Relaxed surfaces of ZrMo3O8 (P-3m1)

Miller indices refer to the conventional cell with roughly a = 5.7 Å, c = 9.8 Å. A slab's termination, or an adsorbate's site, needn't be the most stable one. Unless it was free, the lattice is the bulk crystal's, which may come from another functional.

A (0001) slab (24 Mo, 64 O and 8 Zr atoms), relaxed in r2SCAN:
96
Lattice="5.7041 0 0 0 9.8798 0 0 0 34.6774" pbc="T T F"
O 5.703 1.881 8.644
O 1.57 8.878 8.584
O 4.133 8.878 8.584
O 2.851 6.486 8.797
O 1.424 4.144 8.863
O 4.279 4.144 8.863
O 5.703 6.535 9.02
Zr 5.703 0.004 9.13
O 2.851 1.63 9.084
Mo 1.628 7.353 9.947
Mo 4.074 7.352 9.947
Mo 1.293 2.68 10.002
Mo 4.409 2.68 10.002
Mo 5.703 4.748 10.011
Mo 2.851 9.601 9.959
O 5.703 8.356 10.814
O 1.289 0.664 10.859
O 4.413 0.664 10.859
O 2.851 3.24 11.195
O 1.416 5.799 11.168
O 4.286 5.799 11.168
O 5.703 3.288 11.435
O 2.851 8.159 11.363
Zr 2.851 4.945 12.372
Zr 5.703 9.768 12.466
O 2.851 1.574 13.375
O 5.703 6.547 13.441
O 5.703 1.568 13.701
O 1.424 8.995 13.732
O 4.278 8.995 13.732
O 1.443 4.083 13.784
O 4.259 4.083 13.784
O 2.851 6.528 13.816
Mo 2.851 0.127 14.805
Mo 1.58 2.333 14.767
Mo 4.123 2.333 14.767
Mo 5.703 5.059 14.812
Mo 1.274 7.259 14.845
Mo 4.429 7.259 14.845
O 5.703 3.222 15.747
O 2.851 8.195 15.785
O 1.43 0.777 16.015
O 4.272 0.777 16.015
O 2.851 3.203 16.042
O 1.415 5.713 16.082
O 4.288 5.713 16.082
O 5.703 8.194 16.053
Zr 2.851 4.837 17.32
Zr 5.703 9.871 17.341
O 5.703 1.63 18.629
O 1.419 4.063 18.649
O 4.283 4.063 18.649
O 2.851 6.525 18.595
O 1.438 9.006 18.58
O 4.264 9.006 18.58
O 2.851 1.616 18.923
O 5.703 6.52 18.868
Mo 1.585 7.447 19.806
Mo 4.118 7.447 19.806
Mo 1.27 2.506 19.903
Mo 4.432 2.506 19.903
Mo 5.703 4.714 19.858
Mo 2.851 9.661 19.854
O 5.703 8.174 20.829
O 1.411 0.755 20.886
O 4.292 0.755 20.886
O 1.43 5.731 20.932
O 4.273 5.731 20.932
O 2.851 3.292 20.958
O 2.851 8.162 21.219
O 5.703 3.277 21.288
Zr 2.851 4.955 22.224
Zr 5.704 9.68 22.256
O 5.703 1.606 23.317
O 5.703 6.728 23.332
O 2.851 1.802 23.366
O 1.473 9.068 23.54
O 4.23 9.068 23.54
O 1.508 4.284 23.807
O 4.195 4.284 23.807
O 2.851 6.464 23.868
Mo 2.852 0.288 24.727
Mo 1.31 2.258 24.654
Mo 4.392 2.258 24.653
Mo 5.703 5.294 24.749
Mo 1.235 7.507 24.757
Mo 4.467 7.506 24.757
Zr 2.851 4.907 25.511
O 2.851 8.338 25.674
O 1.361 0.811 25.831
O 4.341 0.811 25.831
O 2.851 3.024 25.833
O 5.703 3.419 25.756
O 5.703 8.357 25.911
O 1.31 5.978 26.098
O 4.393 5.978 26.098

A (0001) slab (12 Mo, 32 O and 4 Zr atoms), relaxed in r2SCAN with the first 22 atoms held:
48
Lattice="5.7041 0 0 -2.852 4.9399 0 0 0 33.3947" pbc="T T F"
O 2.852 1.647 13.418
O 0 1.633 13.765
O -1.438 4.123 13.765
O 1.438 4.123 13.765
Mo 2.852 0.177 14.814
Mo 1.58 2.381 14.814
Mo 4.124 2.381 14.814
O 0 3.293 15.773
O 1.435 0.828 16.056
O 4.269 0.828 16.056
O 2.852 3.283 16.056
Zr 0 0 17.339
O 0 1.657 18.621
O -1.417 4.112 18.621
O 1.417 4.112 18.621
O 2.852 1.647 18.905
Mo -1.272 2.559 19.863
Mo 1.272 2.559 19.863
Mo 0 4.762 19.863
O 1.414 0.817 20.912
O 4.29 0.817 20.912
O 2.852 3.307 20.912
O 0 1.823 8.493
O -1.275 4.028 8.494
O 1.272 4.03 8.492
O 2.851 1.647 9.043
Zr 5.703 0 9.186
Mo -1.236 2.58 9.941
Mo 1.235 2.58 9.941
Mo -0.001 4.72 9.941
O 1.319 0.762 10.955
O 4.385 0.762 10.955
O 2.852 3.417 10.955
O 0 3.294 11.37
Zr 0 0 12.498
O 0 3.299 21.257
Zr 2.855 4.831 22.286
O 2.908 2.287 23.405
O 0.033 1.823 23.491
O -1.349 4.447 23.636
O 1.351 4.428 23.622
Mo 1.28 2.538 24.532
Mo 2.894 0.623 24.744
Mo 4.029 2.888 24.942
O 0.024 3.597 25.661
O 1.402 1.123 25.825
O 2.744 3.585 25.828
O 4.285 1.223 25.878

A (01-12) slab (24 Mo, 64 O and 8 Zr atoms), relaxed in r2SCAN:
96
Lattice="5.7041 0 0 0 13.9431 0 0 0 28.7845" pbc="T T F"
O 0.826 3.522 7.36
O 1.048 10.266 7.603
O 3.665 3.399 7.673
O 4.076 10.261 7.758
O 2.355 1.087 8.482
O 4.986 1.118 8.513
O 5.256 7.824 8.508
Mo 3.663 13.508 8.55
Mo 2.034 3.199 8.732
Mo 5.495 9.575 8.693
Mo 5.181 3.187 8.797
O 2.616 8.331 8.921
Mo 2.54 10.329 9.01
Zr 3.552 6.69 9.242
O 2.055 12.431 9.168
O 5.196 12.537 9.17
Zr 0.808 0.164 9.41
O 2.154 5.119 9.367
O 5.131 5.088 9.42
O 4.176 10.126 10.161
O 3.64 2.913 10.258
O 0.963 9.982 10.268
O 0.797 3.043 10.376
Mo 3.634 12.02 10.539
Mo 0.769 5.091 10.943
O 0.773 7.119 10.962
O 3.649 6.896 11.204
O 0.764 0.147 11.337
O 3.586 13.855 11.489
O 2.171 11.811 12.069
O 5.103 11.831 12.076
Zr 3.615 3.113 12.226
O 2.237 4.719 12.218
O 5.041 4.7 12.239
Zr 0.762 10.264 12.381
Mo 2.034 6.695 12.492
Mo 5.237 6.684 12.492
O 2.207 8.711 12.831
O 5.075 8.706 12.839
Mo 2.051 13.7 12.813
Mo 5.166 13.704 12.807
O 5.043 1.741 12.941
O 2.19 1.733 12.953
O 3.634 6.727 13.784
O 0.789 6.516 13.995
O 3.612 13.516 14.083
Mo 0.759 1.368 14.263
Mo 3.636 8.71 14.293
O 3.64 10.757 14.289
O 0.748 13.259 14.3
O 3.606 3.539 14.505
O 0.789 10.501 14.529
O 0.762 3.365 14.721
O 2.226 8.327 15.648
O 5.048 8.338 15.65
O 2.17 1.359 15.743
O 5.032 1.376 15.709
Mo 2.371 10.317 15.795
Mo 4.908 10.33 15.799
Mo 2.363 3.374 16.003
Mo 4.859 3.387 16.001
Zr 0.771 6.91 16.215
Zr 3.628 13.838 16.183
O 2.169 5.339 16.262
O 5.037 5.36 16.253
O 2.246 12.248 16.401
O 5.011 12.262 16.413
O 0.746 3.177 17.287
O 3.638 10.025 17.321
O 0.81 10.22 17.276
O 3.623 2.916 17.53
Mo 3.613 4.931 17.563
Mo 0.782 12.292 17.852
O 3.594 6.912 18.158
O 0.764 7.069 18.213
O 3.524 0.118 18.312
O 0.258 0.249 18.293
O 2.21 4.93 19.087
O 4.972 4.936 19.061
Zr 0.825 3.436 19.231
Mo 0.71 10.226 19.335
Zr 3.665 10.332 19.251
O 5.04 11.833 19.28
O 2.146 11.79 19.396
Mo 1.877 13.86 19.405
O 1.849 1.846 19.638
Mo 2.28 6.936 19.677
Mo 4.899 6.854 19.697
O 5.036 8.797 19.717
O 2.171 8.851 19.74
Mo 4.706 0.486 19.893
O 4.885 2.229 20.088
O 0.741 6.71 20.822
O 0.426 13.739 20.783
O 3.372 13.793 20.884
O 3.573 6.34 20.97

A (10-13) slab (30 Mo, 80 O and 10 Zr atoms), relaxed in r2SCAN with the first 39 atoms held:
120
Lattice="5.7041 0 0 2.852 17.7883 0 0 0 28.5089" pbc="T T F"
Mo 1.58 6.029 12.277
Mo 4.124 6.029 12.277
Mo 2.852 14.921 12.434
O 5.704 7.319 12.571
O 2.852 7.468 12.812
O 4.29 16.33 12.758
O 7.118 16.33 12.758
Zr 2.852 9.557 12.965
O 2.852 11.647 13.117
O 1.414 2.785 13.171
O 4.29 2.785 13.171
O 5.704 11.795 13.358
Mo 2.852 4.193 13.495
Mo 4.124 13.085 13.653
Mo 7.284 13.085 13.653
O 5.704 14.289 14.113
O 1.435 5.422 14.17
O 4.269 5.422 14.17
O 5.704 0.529 14.252
Zr 5.704 16.394 14.331
O 2.852 14.47 14.41
O 2.852 0.711 14.549
O 4.287 9.577 14.491
O 7.121 9.577 14.491
Mo 1.272 1.914 15.009
Mo 4.432 1.914 15.009
Mo 5.704 10.806 15.166
O 2.852 3.204 15.303
O 5.704 3.352 15.544
O 4.266 12.214 15.49
O 7.142 12.214 15.49
Zr 5.704 5.442 15.697
O 5.704 7.531 15.849
O 4.29 16.458 15.904
O 7.118 16.458 15.904
O 2.852 7.68 16.091
Mo 5.704 0.078 16.228
Mo 4.432 8.97 16.385
Mo 6.976 8.97 16.385
O 5.704 2.378 7.11
O 5.704 5.313 7.844
O 2.852 2.485 7.942
O 4.151 11.153 7.865
O 7.257 11.153 7.865
Mo 1.165 3.791 8.181
Mo 4.539 3.791 8.181
O 2.852 5.126 8.258
Mo 2.852 12.426 8.533
Zr 5.704 1.227 8.736
O 5.704 8.796 8.727
O 4.205 13.64 8.754
O 7.203 13.64 8.754
O 4.363 17.737 8.937
O 7.045 17.737 8.937
O 2.852 8.966 8.974
Zr 2.852 6.927 9.111
Mo 4.464 10.179 9.51
Mo 6.944 10.179 9.51
Mo 2.852 1.275 9.686
O 1.319 2.631 9.92
O 4.385 2.631 9.92
O 2.852 11.528 10.107
O 5.704 11.583 10.158
Zr 5.704 13.724 10.152
O 5.704 15.767 10.339
O 1.386 6.85 10.386
O 4.318 6.85 10.386
O 2.852 15.925 10.638
Mo 5.704 8.347 10.766
Mo 4.456 17.192 10.92
Mo 6.952 17.192 10.92
O 5.704 0.683 11.19
O 4.277 9.517 11.406
O 7.132 9.517 11.406
O 2.852 4.634 11.494
O 2.852 0.825 11.662
Zr 5.704 2.774 11.704
O 5.704 4.829 11.741
O 4.279 13.698 11.762
O 7.129 13.698 11.762
O 1.426 1.311 16.902
O 4.278 1.311 16.902
O 2.852 10.166 16.901
Zr 2.852 12.304 16.952
O 5.704 14.125 17.07
O 5.704 10.353 17.16
O 1.423 5.493 17.259
O 4.281 5.493 17.259
O 2.852 14.321 17.26
Mo 4.43 15.546 17.774
Mo 6.978 15.546 17.774
Mo 2.852 6.653 17.896
O 2.852 16.855 18.022
O 1.457 8.159 18.296
O 4.247 8.159 18.296
O 5.704 16.996 18.306
Zr 2.852 1.238 18.487
O 2.852 3.419 18.507
O 5.704 3.474 18.552
O 4.26 12.166 18.668
O 7.149 12.166 18.668
Mo 5.704 13.849 19.067
Mo 1.615 4.818 19.157
Mo 4.089 4.818 19.157
Zr 5.704 8.084 19.557
O 4.288 14.95 19.614
O 7.12 14.95 19.614
O 5.704 6.075 19.678
O 1.361 1.375 19.909
O 4.343 1.375 19.909
O 2.852 6.205 19.938
Mo 5.704 2.564 20.12
Mo 4.175 11.388 20.322
Mo 7.233 11.388 20.322
O 2.852 9.982 20.489
O 5.704 9.974 20.465
O 1.292 3.868 20.796
O 4.412 3.868 20.796
O 5.704 12.546 20.964
O 2.852 12.302 21.343

A (10-12) slab (24 Mo, 64 O and 8 Zr atoms), relaxed in r2SCAN with the first 38 atoms held:
96
Lattice="5.7041 0 0 0 13.9431 0 0 0 29.4419" pbc="T T F"
O 0 1.842 12.523
O 0 9.022 12.718
O 2.852 2.078 12.779
O 2.852 9.214 12.926
Mo 1.272 3.348 12.995
Mo 4.432 3.348 12.995
O 2.852 4.671 13.03
Zr 0 6.943 12.978
Mo 1.272 10.537 12.961
Mo 4.432 10.537 12.961
Zr 2.852 13.914 12.978
O 0 4.863 13.238
O 2.852 11.807 13.177
O 0 12.043 13.433
O 1.438 0.342 14.508
O 4.266 0.342 14.508
Mo 0 1.787 14.55
O 1.435 7.261 14.471
O 4.269 7.261 14.471
Mo 2.852 8.598 14.892
O 1.414 10.043 14.934
O 4.29 10.043 14.934
O 1.417 3.124 14.97
O 4.287 3.124 14.97
O 2.852 12.285 16.009
O 2.852 5.521 16.204
O 0 12.521 16.265
O 0 5.714 16.412
Mo 1.58 7.037 16.447
Mo 4.124 7.037 16.447
O 0 1.17 16.516
Zr 2.852 3.442 16.464
Zr 0 10.414 16.464
Mo 1.58 13.791 16.48
Mo 4.124 13.791 16.48
O 2.852 1.363 16.724
O 0 8.307 16.662
O 2.852 8.543 16.918
O 1.469 0.343 7.533
O 4.235 0.343 7.533
Mo 2.852 1.732 8.004
O 1.476 3.069 8.035
O 4.228 3.069 8.035
O 2.852 5.441 8.98
O 0 5.64 9.108
O 2.852 12.368 9.107
O 2.852 8.373 9.196
Mo 1.567 0.045 9.348
Mo 4.137 0.045 9.348
Zr 0 3.362 9.267
O 0 8.107 9.437
O 0 12.623 9.406
Mo 1.533 6.866 9.574
Mo 4.171 6.866 9.574
O 0 1.299 9.737
Zr 2.852 10.476 9.708
O 2.852 1.52 9.963
O 1.389 10.656 10.94
O 4.315 10.656 10.94
O 1.4 3.898 11.029
O 4.304 3.898 11.029
Mo 2.852 5.22 11.032
O 1.437 6.729 11.445
O 4.267 6.729 11.445
Mo 0 12.145 11.397
O 1.447 13.431 11.468
O 4.257 13.431 11.468
O 1.415 3.656 17.997
O 4.289 3.656 17.997
O 1.405 10.897 17.974
O 4.299 10.897 17.974
Mo 2.852 12.182 18.045
Mo 0 5.165 18.41
O 1.452 6.487 18.413
O 4.252 6.487 18.413
O 1.463 13.672 18.502
O 4.241 13.672 18.502
O 0 8.865 19.479
O 2.852 9.086 19.704
Zr 0 13.852 19.734
Mo 1.319 3.519 19.868
Mo 4.385 3.519 19.868
O 2.852 2.278 20.005
O 2.852 11.705 20.036
Mo 1.285 10.34 20.094
Mo 4.419 10.34 20.094
O 0 2.011 20.246
Zr 2.852 7.023 20.175
O 2.852 4.745 20.334
O 0 11.96 20.335
O 0 4.944 20.462
O 1.376 7.316 21.407
O 4.328 7.316 21.407
Mo 0 8.653 21.438
O 1.383 10.042 21.908
O 4.321 10.042 21.908
